Relaxed structures: P-3m1 MgI2(0001) on P21/m TiS3(001)

8 cells of MgI2(0001) on 7 of TiS3(001), with [14-50] along [2-10]; the film is strained by +3.6% and −4.1% in the plane and +0.4% along its normal. The learned potential PET-MAD placed the film on the substrate, for up to three pairs of terminations. DFT then relaxed up to 6 Å on each side of the interface, with the rest of the substrate held and the rest of the film rigid, and the same atoms of each slab alone.

The interface (48 I, 24 Mg, 126 S and 42 Ti atoms), relaxed in r2SCAN+rVV10:
240
Lattice="3.4028 9.9758 0 -10.2085 4.9879 0 0 0 57.6" pbc="T T F"
S -2.558 1.92 6.94
S -9.353 4.876 6.936
S -5.95 4.876 6.936
S -2.547 4.876 6.936
S 0.856 4.876 6.936
S -9.364 6.908 6.94
S -5.961 6.908 6.94
S -2.558 6.908 6.94
S 0.845 6.908 6.94
S -5.95 9.864 6.936
S -2.547 9.864 6.936
S 0.856 9.864 6.936
S -5.961 11.896 6.94
S -2.558 11.896 6.94
Ti -0.851 0.905 8.436
Ti -7.656 5.892 8.436
Ti -4.253 5.892 8.436
Ti -0.851 5.892 8.436
Ti -7.656 10.88 8.436
Ti -4.253 10.88 8.436
Ti -0.85 10.88 8.436
S -4.253 3.399 9.336
S -0.85 3.399 9.336
S -7.656 8.387 9.336
S -4.253 8.387 9.336
S -0.85 8.387 9.336
S 2.553 8.387 9.336
S -4.253 13.375 9.336
S -9.357 5.888 10.2
S -5.954 5.888 10.2
S -2.551 5.888 10.2
S 0.852 5.888 10.2
S -5.954 10.876 10.2
S -2.551 10.876 10.2
S 0.852 10.876 10.2
Ti -5.955 3.394 11.095
Ti -2.552 3.394 11.095
Ti 0.851 3.394 11.095
Ti -5.955 8.382 11.095
Ti -2.552 8.382 11.095
Ti 0.851 8.382 11.095
Ti -5.955 13.37 11.095
S -4.254 2.369 12.584
S -0.851 2.369 12.584
S -7.656 4.398 12.611
S -4.254 4.398 12.611
S -0.851 4.398 12.611
S -7.656 7.357 12.584
S -4.253 7.357 12.584
S -0.851 7.357 12.584
S -7.656 9.386 12.611
S -4.254 9.386 12.611
S -0.851 9.386 12.611
S 2.552 9.386 12.611
S -7.656 12.345 12.584
S -4.254 12.345 12.584
S -9.358 6.018 15.646
S -5.955 6.018 15.646
S -2.552 6.018 15.646
S 0.851 6.018 15.646
S -5.955 11.006 15.646
S -2.552 11.006 15.646
S 0.851 11.006 15.646
S -5.955 3.06 15.673
S -2.552 3.06 15.673
S 0.851 3.06 15.673
S -5.955 8.047 15.673
S -2.552 8.048 15.673
S 0.851 8.048 15.673
S -5.955 13.035 15.673
Ti -0.851 2.034 17.162
Ti -7.656 7.022 17.162
Ti -4.253 7.022 17.162
Ti -0.851 7.022 17.162
Ti -7.656 12.01 17.162
Ti -4.253 12.01 17.162
Ti -0.851 12.01 17.162
S -7.656 4.532 18.059
S -4.254 4.532 18.059
S -0.851 4.532 18.059
S -7.656 9.519 18.059
S -4.254 9.519 18.059
S -0.851 9.519 18.059
S 2.552 9.519 18.059
S -2.552 2.034 18.935
S -9.358 7.022 18.935
S -5.955 7.022 18.935
S -2.552 7.022 18.935
S 0.851 7.022 18.935
S -5.955 12.009 18.935
S -2.552 12.01 18.935
Ti -5.955 4.531 19.832
Ti -2.552 4.531 19.832
Ti 0.851 4.531 19.832
Ti -5.955 9.519 19.832
Ti -2.552 9.519 19.832
Ti 0.851 9.519 19.832
Ti -5.955 14.507 19.832
S -0.851 0.547 21.348
S -4.254 3.506 21.321
S -0.851 3.506 21.321
S -7.656 5.535 21.348
S -4.253 5.535 21.348
S -0.851 5.535 21.348
S -7.656 8.494 21.321
S -4.253 8.494 21.321
S -0.851 8.494 21.321
S 2.552 8.494 21.321
S -7.656 10.523 21.348
S -4.254 10.523 21.348
S -0.851 10.523 21.348
S -4.253 13.482 21.321
S -2.552 2.167 24.383
S -5.955 4.196 24.41
S -2.552 4.196 24.41
S 0.851 4.196 24.41
S -9.358 7.155 24.383
S -5.955 7.155 24.383
S -2.552 7.155 24.383
S 0.851 7.155 24.383
S -5.955 9.184 24.41
S -2.552 9.184 24.41
S 0.851 9.184 24.41
S -5.955 12.143 24.383
S -2.552 12.143 24.383
S -5.955 14.172 24.41
Ti -4.254 3.171 25.899
Ti -0.851 3.171 25.899
Ti -7.656 8.159 25.899
Ti -4.254 8.159 25.899
Ti -0.851 8.159 25.899
Ti 2.552 8.159 25.899
Ti -4.254 13.147 25.899
S -0.851 0.686 26.784
S -7.656 5.666 26.782
S -4.252 5.659 26.783
S -0.846 5.665 26.792
S -7.653 10.657 26.804
S -4.256 10.652 26.804
S -0.854 10.656 26.792
S -5.953 3.167 27.671
S -2.552 3.17 27.672
S 0.85 3.173 27.671
S -5.955 8.159 27.668
S -2.551 8.158 27.667
S 0.851 8.158 27.667
S -5.954 13.145 27.668
Ti -2.555 5.65 28.555
Ti -9.356 5.678 28.552
Ti -5.956 5.652 28.551
Ti 0.849 5.665 28.572
Ti -5.955 10.653 28.584
Ti -2.55 10.653 28.572
Ti 0.854 10.67 28.556
S -7.684 4.648 30.048
S -7.627 6.682 30.046
S -4.252 6.697 29.992
S -0.876 6.679 30.048
S -0.824 9.635 30.043
S 2.553 9.618 29.99
S -0.839 1.674 30.107
S -0.846 4.644 30.073
S -4.264 4.665 30.103
S -7.657 9.627 30.075
S -4.241 9.641 30.098
S -7.668 11.662 30.1
S -4.256 11.676 30.076
S -0.858 11.669 30.079
I -2.583 3.078 33.597
I -6.824 3.695 33.619
I -0.013 6.194 33.639
I -4.285 6.819 33.648
I -8.552 7.444 33.619
I 2.517 9.305 33.643
I -1.75 9.93 33.636
I -5.984 10.558 33.617
Mg -0.602 1.643 35.289
Mg -2.295 5.366 35.299
Mg -6.558 5.995 35.297
Mg 0.253 8.49 35.316
Mg -4.004 9.122 35.311
Mg -8.25 9.74 35.3
Mg -1.444 12.24 35.287
Mg -5.696 12.854 35.3
I -0.315 3.933 36.973
I -4.563 4.555 36.971
I -8.817 5.185 36.968
I 2.246 7.049 36.98
I -2.012 7.671 36.979
I -6.273 8.299 36.972
I 0.536 10.802 36.967
I -3.716 11.422 36.975
I -2.586 3.199 40.512
I -6.84 3.823 40.512
I -0.034 6.317 40.512
I -4.288 6.94 40.512
I -8.541 7.564 40.512
I 2.518 9.434 40.512
I -1.735 10.058 40.512
I -5.989 10.681 40.512
Mg -0.601 1.745 42.185
Mg -2.303 5.485 42.185
Mg -6.556 6.109 42.185
Mg 0.25 8.603 42.185
Mg -4.004 9.226 42.185
Mg -8.257 9.85 42.185
Mg -1.452 12.344 42.185
Mg -5.705 12.967 42.185
I -0.317 4.031 43.858
I -4.571 4.654 43.858
I -8.825 5.278 43.858
I 2.235 7.148 43.858
I -2.019 7.772 43.858
I -6.273 8.395 43.858
I 0.533 10.889 43.858
I -3.72 11.513 43.858
I -2.592 3.266 47.373
I -6.845 3.89 47.373
I -0.039 6.384 47.373
I -4.293 7.007 47.373
I -8.547 7.631 47.373
I 2.513 9.501 47.373
I -1.741 10.125 47.373
I -5.994 10.748 47.373
Mg -0.603 1.82 49.038
Mg -4.856 2.444 49.038
Mg -2.304 5.561 49.038
Mg -6.558 6.185 49.038
Mg 0.248 8.678 49.038
Mg -4.005 9.302 49.038
Mg -8.259 9.925 49.038
Mg -5.707 13.043 49.038
I -0.317 4.119 50.697
I -4.57 4.743 50.697
I -8.824 5.366 50.697
I 2.236 7.236 50.697
I -2.018 7.86 50.697
I -6.271 8.483 50.697
I 0.534 10.977 50.697
I -3.719 11.601 50.697

The strained slab of P-3m1 MgI2(0001) alone (48 I and 24 Mg atoms), relaxed in r2SCAN+rVV10:
72
Lattice="3.4028 9.9758 0 -10.2085 4.9879 0 0 0 30.24" pbc="T T F"
I -2.591 3.071 6.609
I -6.841 3.701 6.611
I -0.035 6.191 6.611
I -4.289 6.815 6.608
I -8.544 7.44 6.611
I 2.516 9.307 6.612
I -1.735 9.931 6.612
I -5.99 10.556 6.61
Mg -0.6 1.631 8.274
Mg -2.302 5.371 8.273
Mg -6.553 5.999 8.273
Mg 0.251 8.487 8.276
Mg -4.002 9.113 8.274
Mg -8.254 9.738 8.274
Mg -1.451 12.23 8.274
Mg -5.703 12.855 8.274
I -0.313 3.927 9.941
I -4.568 4.551 9.942
I -8.817 5.177 9.939
I 2.241 7.045 9.943
I -2.017 7.664 9.942
I -6.267 8.292 9.943
I 0.538 10.787 9.941
I -3.715 11.41 9.939
I -2.588 3.178 13.446
I -6.841 3.801 13.446
I -0.036 6.295 13.446
I -4.289 6.919 13.446
I -8.543 7.542 13.446
I 2.517 9.413 13.446
I -1.737 10.036 13.446
I -5.991 10.66 13.446
Mg -0.603 1.723 15.119
Mg -2.304 5.464 15.119
Mg -6.558 6.087 15.119
Mg 0.248 8.581 15.119
Mg -4.006 9.205 15.119
Mg -8.259 9.828 15.119
Mg -1.453 12.322 15.119
Mg -5.707 12.946 15.119
I -0.319 4.009 16.792
I -4.573 4.633 16.792
I -8.826 5.256 16.792
I 2.233 7.127 16.792
I -2.021 7.75 16.792
I -6.274 8.374 16.792
I 0.532 10.868 16.792
I -3.722 11.491 16.792
I -2.593 3.245 20.308
I -6.847 3.868 20.308
I -0.041 6.362 20.308
I -4.295 6.986 20.308
I -8.548 7.609 20.308
I 2.511 9.48 20.308
I -1.743 10.103 20.308
I -5.996 10.727 20.308
Mg -0.604 1.799 21.973
Mg -4.858 2.422 21.973
Mg -2.306 5.54 21.973
Mg -6.559 6.163 21.973
Mg 0.246 8.657 21.973
Mg -4.007 9.281 21.973
Mg -8.261 9.904 21.973
Mg -5.709 13.021 21.973
I -0.318 4.098 23.632
I -4.572 4.721 23.632
I -8.825 5.344 23.632
I 2.234 7.215 23.632
I -2.02 7.838 23.632
I -6.273 8.462 23.632
I 0.533 10.956 23.632
I -3.721 11.579 23.632
